Relaxed crystal structures

Li3Ta4O12 (P1), relaxed in r2SCAN:
{"group": "P1", "cell": {"a": 5.166, "b": 5.163, "c": 9.666, "alpha": 74.64, "beta": 75.62, "gamma": 60.31}, "sites": [["Li", "1a", 0, 0, 0], ["Li", "1a", 0.264, 0.2605, 0.2385], ["Li", "1a", 0.7387, 0.7746, 0.7362], ["Ta", "1a", 0.0741, 0.142, 0.6729], ["Ta", "1a", 0.3486, 0.3711, 0.9173], ["Ta", "1a", 0.6174, 0.6133, 0.1671], ["Ta", "1a", 0.8868, 0.8666, 0.4042], ["O", "1a", 0.0696, 0.4962, 0.5565], ["O", "1a", 0.0971, 0.7483, 0.8095], ["O", "1a", 0.2453, 0.8658, 0.2999], ["O", "1a", 0.3382, 0.1131, 0.8093], ["O", "1a", 0.3552, 0.6, 0.0588], ["O", "1a", 0.4888, 0.9015, 0.5608], ["O", "1a", 0.5986, 0.9927, 0.0549], ["O", "1a", 0.6145, 0.237, 0.2995], ["O", "1a", 0.7264, 0.3645, 0.8078], ["O", "1a", 0.8641, 0.6103, 0.3008], ["O", "1a", 0.8697, 0.0731, 0.5596], ["O", "1a", 0.9885, 0.3612, 0.0561]]}

Na3V4O12 (P1), relaxed in r2SCAN:
{"group": "P1", "cell": {"a": 6.02, "b": 5.008, "c": 9.194, "alpha": 73.63, "beta": 86.56, "gamma": 64.08}, "sites": [["Na", "1a", 0, 0, 0], ["Na", "1a", 0.2767, 0.2192, 0.2707], ["Na", "1a", 0.7585, 0.7563, 0.736], ["V", "1a", 0.1278, 0.127, 0.6353], ["V", "1a", 0.3581, 0.3805, 0.893], ["V", "1a", 0.6084, 0.6303, 0.1393], ["V", "1a", 0.8789, 0.8802, 0.3821], ["O", "1a", -0.0777, 0.5191, 0.5229], ["O", "1a", 0.1445, 0.7752, 0.7812], ["O", "1a", 0.1191, 0.808, 0.2822], ["O", "1a", 0.1518, 0.2768, 0.7841], ["O", "1a", 0.3822, 0.5284, 0.0398], ["O", "1a", 0.3882, 1.03, 0.5583], ["O", "1a", 0.3815, 1.0248, 0.0356], ["O", "1a", 0.65, 0.2682, 0.2778], ["O", "1a", 0.6233, 0.2829, 0.8187], ["O", "1a", 0.6719, 0.7689, 0.276], ["O", "1a", 0.9324, 0.02, 0.5236], ["O", "1a", 0.8496, 0.547, 0.0385]]}

Li3V4O12 (P1), relaxed in r2SCAN:
{"group": "P1", "cell": {"a": 5.082, "b": 4.87, "c": 9.215, "alpha": 75.84, "beta": 79.26, "gamma": 61.24}, "sites": [["Li", "1a", 0, 0, 0], ["Li", "1a", 0.2518, 0.2715, 0.2499], ["Li", "1a", 0.7344, 0.7782, 0.7506], ["V", "1a", 0.1506, 0.1157, 0.67], ["V", "1a", 0.3678, 0.3953, 0.9165], ["V", "1a", 0.6338, 0.6104, 0.1648], ["V", "1a", 0.8867, 0.8731, 0.4031], ["O", "1a", 0.0327, 0.4985, 0.5791], ["O", "1a", 0.0973, 0.7488, 0.8252], ["O", "1a", 0.2059, 0.8672, 0.3219], ["O", "1a", 0.3176, 0.1258, 0.8306], ["O", "1a", 0.3485, 0.5866, 0.0792], ["O", "1a", 0.451, 0.902, 0.5756], ["O", "1a", 0.5721, 0.9861, 0.0757], ["O", "1a", 0.6179, 0.2326, 0.324], ["O", "1a", 0.6885, 0.3753, 0.8327], ["O", "1a", 0.8449, 0.6171, 0.3156], ["O", "1a", 0.8724, 0.0562, 0.5838], ["O", "1a", 0.9444, 0.3775, 0.0734]]}

Na3Nb4O12 (P1), relaxed in r2SCAN:
{"group": "P1", "cell": {"a": 5.522, "b": 5.546, "c": 9.603, "alpha": 72.62, "beta": 73.32, "gamma": 60.05}, "sites": [["Na", "1a", 0, 0, 0], ["Na", "1a", 0.2444, 0.2541, 0.2448], ["Na", "1a", 0.7439, 0.7529, 0.7487], ["Nb", "1a", 0.1207, 0.1351, 0.6181], ["Nb", "1a", 0.3734, 0.3834, 0.8715], ["Nb", "1a", 0.611, 0.6332, 0.1313], ["Nb", "1a", 0.8708, 0.8758, 0.3839], ["O", "1a", 0.034, 0.5431, 0.5202], ["O", "1a", 0.1762, 0.7799, 0.7492], ["O", "1a", 0.2233, 0.8236, 0.2362], ["O", "1a", 0.2514, 0.2178, 0.7822], ["O", "1a", 0.4804, 0.6003, -0.0219], ["O", "1a", 0.511, 1.0082, 0.5217], ["O", "1a", 0.5347, 1.0533, 0.0181], ["O", "1a", 0.6855, 0.2705, 0.241], ["O", "1a", 0.7344, 0.3107, 0.7459], ["O", "1a", 0.766, 0.7242, 0.2722], ["O", "1a", 0.9951, 0.0884, 0.473], ["O", "1a", 1.003, 0.5168, 0.0179]]}
